Relaxed crystal structures

Sr3LaScN4 (P4mm), relaxed in r2SCAN:
{"group": "P4mm", "cell": {"a": 4.454, "c": 8.85}, "sites": [["Sr", "1a", 0, 0, 0], ["Sr", "2c", 0.5, 0, 0.2884], ["La", "1a", 0, 0, 0.6769], ["Sc", "1b", 0.5, 0.5, 0.8808], ["N", "1a", 0, 0, 0.4031], ["N", "1b", 0.5, 0.5, 0.1336], ["N", "2c", 0.5, 0, 0.8234]]}

Sr3LaScN4 (P-1), relaxed in r2SCAN:
{"group": "P-1", "cell": {"a": 6.501, "b": 6.537, "c": 9.492, "alpha": 78.01, "beta": 70.6, "gamma": 66.51}, "sites": [["Sc", "2i", 0.1404, 0.7878, 0.2499], ["N", "2i", 0.3018, 0.5331, 0.4023], ["N", "2i", 0.7947, 0.9974, 0.3767], ["N", "2i", 0.3605, 0.975, 0.1996], ["N", "2i", 0.1693, 0.5922, 0.0877], ["Sr", "2i", 0.2282, 0.2363, -0.0226], ["Sr", "2i", 0.571, 0.2906, 0.1649], ["La", "2i", 0.508, 0.777, 0.4285], ["Sr", "2i", 0.0478, 0.2836, 0.376]]}

Sr3LaScN4 (Cm), relaxed in r2SCAN:
{"group": "Cm", "cell": {"a": 11.998, "b": 3.61, "c": 9.378, "beta": 120.53}, "sites": [["Sc", "2a", 0, 0, 0], ["N", "2a", 0.5761, 0, 0.8896], ["N", "2a", 0.3967, 0, 0.0497], ["N", "2a", 0.7542, 0, 0.6672], ["N", "2a", 0.1692, 0, 0.2423], ["La", "2a", 0.194, 0, 0.8071], ["Sr", "2a", 0.7798, 0, 0.1632], ["Sr", "2a", 0.3707, 0, 0.6153], ["Sr", "2a", 0.5893, 0, 0.3458]]}

Sr3LaScN4 (P-1), relaxed in r2SCAN:
{"group": "P-1", "cell": {"a": 6.385, "b": 6.389, "c": 9.796, "alpha": 82.18, "beta": 70.34, "gamma": 68.84}, "sites": [["Sc", "2i", 0.1667, 0.7818, 0.2311], ["N", "2i", 0.32, 0.5104, 0.365], ["N", "2i", 0.8276, -0.0082, 0.3693], ["N", "2i", 0.3853, 0.9909, 0.2001], ["N", "2i", 0.1525, 0.674, 0.0438], ["Sr", "2i", 0.2439, 0.2593, -0.003], ["La", "2i", 0.6257, 0.2198, 0.1925], ["Sr", "2i", 0.5331, 0.7563, 0.4183], ["Sr", "2i", 0.047, 0.2518, 0.4101]]}

Sr3LaScN4 (P21/c), relaxed in r2SCAN:
{"group": "P2_1/c", "cell": {"a": 10.86, "b": 6.386, "c": 12.396, "beta": 124.53}, "sites": [["Sc", "4e", 0.2447, 0.8984, 0.7473], ["N", "4e", 0.3781, 0.0842, 0.7058], ["N", "4e", 0.3548, 0.7244, 0.9295], ["N", "4e", 0.1851, 0.6708, 0.5916], ["N", "4e", 0.0752, 0.0829, 0.7246], ["Sr", "4e", 0.4274, 0.4282, 0.8333], ["Sr", "4e", 0.3794, 0.4617, 0.5666], ["La", "4e", 0.1857, 0.9542, 0.4755], ["Sr", "4e", 1.0284, 0.4554, 0.6492]]}

Sr3LaScN4 (P21/c), relaxed in r2SCAN:
{"group": "P2_1/c", "cell": {"a": 9.934, "b": 6.23, "c": 12.231, "beta": 113.17}, "sites": [["Sc", "4e", 0.2449, 0.7529, 0.9614], ["N", "4e", 0.423, 0.5947, 0.0988], ["N", "4e", 0.2799, 0.9129, 0.8241], ["N", "4e", 0.2135, 0.9898, 0.078], ["N", "4e", 0.0972, 0.5014, 0.8892], ["Sr", "4e", 0.9855, 0.1222, 0.8352], ["Sr", "4e", 0.1614, 0.3894, 0.1176], ["La", "4e", 0.4027, 0.8309, 0.2446], ["Sr", "4e", 0.3645, 0.2568, 0.9523]]}

Sr3LaScN4 (P-1), relaxed in r2SCAN:
{"group": "P-1", "cell": {"a": 6.458, "b": 6.42, "c": 9.509, "alpha": 106.33, "beta": 97.45, "gamma": 67.79}, "sites": [["Sc", "2i", 0.2648, 0.9103, 0.2413], ["N", "2i", 0.4692, 0.7451, 0.406], ["N", "2i", 0.9971, 0.185, 0.3721], ["N", "2i", 0.4803, 0.071, 0.2025], ["N", "2i", 0.2063, 0.6484, 0.073], ["Sr", "2i", 0.2148, 0.2315, 0.9947], ["Sr", "2i", 0.6548, 0.3785, 0.1748], ["La", "2i", 0.7454, 0.9691, 0.401], ["Sr", "2i", 0.2451, 0.458, 0.4091]]}

Sr3LaScN4 (P1), relaxed in r2SCAN:
{"group": "P1", "cell": {"a": 6.54, "b": 6.489, "c": 9.398, "alpha": 79.47, "beta": 71.93, "gamma": 66.65}, "sites": [["Sc", "1a", 0.145, 0.787, 0.247], ["Sc", "1a", 0.8593, 0.221, 0.7624], ["N", "1a", 0.3034, 0.545, 0.3997], ["N", "1a", 0.7067, 0.4847, 0.6111], ["N", "1a", 0.8013, 0.9746, 0.3644], ["N", "1a", 0.1944, 0.0086, 0.6309], ["N", "1a", 0.348, 0.9941, 0.194], ["N", "1a", 0.6384, 0.0326, 0.8206], ["N", "1a", 0.1903, 0.5803, 0.0764], ["N", "1a", 0.853, 0.3962, 0.9337], ["La", "1a", 0.2415, 0.243, 0.9827], ["Sr", "1a", 0.7765, 0.7701, 0.0364], ["Sr", "1a", 0.5822, 0.2865, 0.1786], ["Sr", "1a", 0.4361, 0.7241, 0.8391], ["La", "1a", 0.5043, 0.7792, 0.441], ["Sr", "1a", 0.4935, 0.2309, 0.578], ["Sr", "1a", 0.0485, 0.2878, 0.3917], ["Sr", "1a", 0.9544, 0.7335, 0.6205]]}

Sr3LaScN4 (C2/c), relaxed in r2SCAN:
{"group": "C2/c", "cell": {"a": 10.802, "b": 7.146, "c": 18.684, "beta": 104.02}, "sites": [["Sc", "8f", 0.3403, 0.6274, 0.8736], ["N", "8f", 0.3642, 0.8727, 0.945], ["N", "8f", 0.8426, 0.8797, 0.9457], ["N", "8f", 0.5255, 0.6355, 0.8521], ["N", "8f", 0.1771, 0.646, 0.7885], ["Sr", "4e", 0, 0.1184, 0.25], ["Sr", "4e", 0, 0.6049, 0.25], ["Sr", "8f", 0.2708, 0.1218, 0.8385], ["La", "8f", 0.6049, 0.8615, 0.9593], ["Sr", "8f", 0.1064, 0.8677, 0.9455]]}

Sr3LaScN4 (P21/c), relaxed in r2SCAN:
{"group": "P2_1/c", "cell": {"a": 6.466, "b": 17.878, "c": 6.538, "beta": 113.52}, "sites": [["Sc", "4e", 0.752, 0.1247, 0.82], ["N", "4e", 0.5298, 0.2023, 0.585], ["N", "4e", 0.0435, 0.1866, 0.0446], ["N", "4e", 0.5497, 0.1009, 0.0004], ["N", "4e", 0.7926, 0.043, 0.6057], ["Sr", "4e", 0.7825, 0.9902, 0.2332], ["Sr", "4e", 0.3595, 0.0836, 0.3131], ["La", "4e", 0.2944, 0.2104, 0.8398], ["Sr", "4e", 0.7992, 0.1904, 0.3276]]}

Sr3LaScN4 (P21/c), relaxed in r2SCAN:
{"group": "P2_1/c", "cell": {"a": 6.417, "b": 18.266, "c": 6.378, "beta": 111.78}, "sites": [["Sc", "4e", 0.7465, 0.1167, 0.8196], ["N", "4e", 0.5411, 0.1897, 0.5676], ["N", "4e", 1.0347, 0.1763, 0.0444], ["N", "4e", 0.5442, 0.0988, 1.0226], ["N", "4e", 0.7924, 0.0254, 0.639], ["Sr", "4e", 0.7799, 0.9907, 0.2396], ["La", "4e", 0.3464, 0.0923, 0.2874], ["Sr", "4e", 0.2948, 0.2108, 0.8157], ["Sr", "4e", 0.7959, 0.2013, 0.3023]]}

Sr4ZrN4 (P21/c), no spin, relaxed in r2SCAN:
{"group": "P2_1/c", "cell": {"a": 6.466, "b": 18.346, "c": 6.473, "beta": 112.38}, "sites": [["Zr", "4e", 0.7432, 0.1203, 0.8092], ["N", "4e", 0.5397, 0.1933, 0.5688], ["N", "4e", 0.0172, 0.1831, 0.023], ["N", "4e", 0.5512, 0.098, 0.0019], ["N", "4e", 0.8089, 0.0331, 0.6351], ["Sr", "4e", 0.7717, 0.9914, 0.245], ["Sr", "4e", 0.3322, 0.0898, 0.2765], ["Sr", "4e", 0.2861, 0.2125, 0.8126], ["Sr", "4e", 0.7855, 0.1974, 0.302]]}

Sr4ZrN4 (P-1), no spin, relaxed in r2SCAN:
{"group": "P-1", "cell": {"a": 6.479, "b": 6.469, "c": 9.693, "alpha": 79.87, "beta": 71.47, "gamma": 67.7}, "sites": [["Zr", "2i", 0.1522, 0.7843, 0.2404], ["N", "2i", 0.2969, 0.5279, 0.3836], ["N", "2i", 0.8238, 0.9823, 0.3695], ["N", "2i", 0.3612, 0.984, 0.1961], ["N", "2i", 0.1591, 0.6323, 0.0649], ["Sr", "2i", 0.2382, 0.2487, -0.0177], ["Sr", "2i", 0.5949, 0.2539, 0.1799], ["Sr", "2i", 0.5202, 0.7689, 0.4282], ["Sr", "2i", 0.0455, 0.2659, 0.3944]]}

Sr3N2 (Ia-3), no spin, relaxed in r2SCAN:
{"group": "Ia-3", "cell": {"a": 12.257}, "sites": [["Sr", "48e", 0.3896, 0.1551, 0.3832], ["N", "8b", 0.25, 0.25, 0.25], ["N", "24d", 0.9567, 0, 0.25]]}

Sr3LaScN4 (P-1), relaxed in r2SCAN:
{"group": "P-1", "cell": {"a": 6.642, "b": 9.571, "c": 12.661, "alpha": 104.43, "beta": 100.43, "gamma": 110.05}, "sites": [["Sr", "2i", 0.004, 0.0667, 0.3006], ["Sr", "2i", 0.2191, 0.4773, 0.4615], ["Sr", "2i", 0.2888, 0.0626, 0.026], ["Sr", "2i", 0.3747, 0.7857, 0.1681], ["Sr", "2i", 0.3962, 0.1487, 0.5575], ["Sr", "2i", 0.4339, 0.4551, 0.2264], ["La", "2i", 0.1408, 0.6762, 0.8482], ["La", "2i", 0.2254, 0.3518, 0.9194], ["Sc", "2i", 0.068, 0.7568, 0.3648], ["Sc", "2i", 0.4322, 0.8464, 0.6639], ["N", "2i", 0.0271, 0.2144, 0.0292], ["N", "2i", 0.1199, 0.7727, 0.5386], ["N", "2i", 0.1596, 0.577, 0.2799], ["N", "2i", 0.2443, 0.2471, 0.7257], ["N", "2i", 0.3179, 0.9555, 0.3515], ["N", "2i", 0.3724, 0.9254, 0.8247], ["N", "2i", 0.4285, 0.3211, 0.3714], ["N", "2i", 0.4278, 0.6375, 0.9747]]}

Sr3LaScN4 (P21/c), relaxed in r2SCAN+rVV10:
{"group": "P2_1/c", "cell": {"a": 6.442, "b": 17.808, "c": 6.507, "beta": 113.48}, "sites": [["Sc", "4e", 0.7517, 0.1247, 0.8211], ["N", "4e", 0.5295, 0.2027, 0.5858], ["N", "4e", 0.0439, 0.1861, 0.0477], ["N", "4e", 0.5487, 0.1007, 0.0011], ["N", "4e", 0.7924, 0.0435, 0.6048], ["Sr", "4e", 0.7829, 0.99, 0.2325], ["Sr", "4e", 0.3584, 0.0836, 0.3133], ["La", "4e", 0.2924, 0.2103, 0.839], ["Sr", "4e", 0.7983, 0.1897, 0.3299]]}

Sr3LaScN4 (P-1), relaxed in r2SCAN+rVV10:
{"group": "P-1", "cell": {"a": 6.615, "b": 9.539, "c": 12.595, "alpha": 104.34, "beta": 100.56, "gamma": 109.99}, "sites": [["Sr", "2i", 0.0043, 0.0663, 0.2989], ["Sr", "2i", 0.219, 0.4771, 0.4617], ["Sr", "2i", 0.2888, 0.0622, 0.0256], ["Sr", "2i", 0.3746, 0.7845, 0.1679], ["Sr", "2i", 0.3951, 0.15, 0.5571], ["Sr", "2i", 0.4326, 0.4539, 0.2253], ["La", "2i", 0.1417, 0.6762, 0.8467], ["La", "2i", 0.223, 0.3522, 0.9194], ["Sc", "2i", 0.0675, 0.757, 0.3652], ["Sc", "2i", 0.4319, 0.8473, 0.6641], ["N", "2i", 0.0284, 0.2151, 0.0314], ["N", "2i", 0.1174, 0.7733, 0.5395], ["N", "2i", 0.1602, 0.5775, 0.2803], ["N", "2i", 0.2455, 0.2477, 0.7264], ["N", "2i", 0.3175, 0.9551, 0.3513], ["N", "2i", 0.3734, 0.9274, 0.8254], ["N", "2i", 0.4282, 0.3206, 0.3713], ["N", "2i", 0.4287, 0.6377, 0.9747]]}
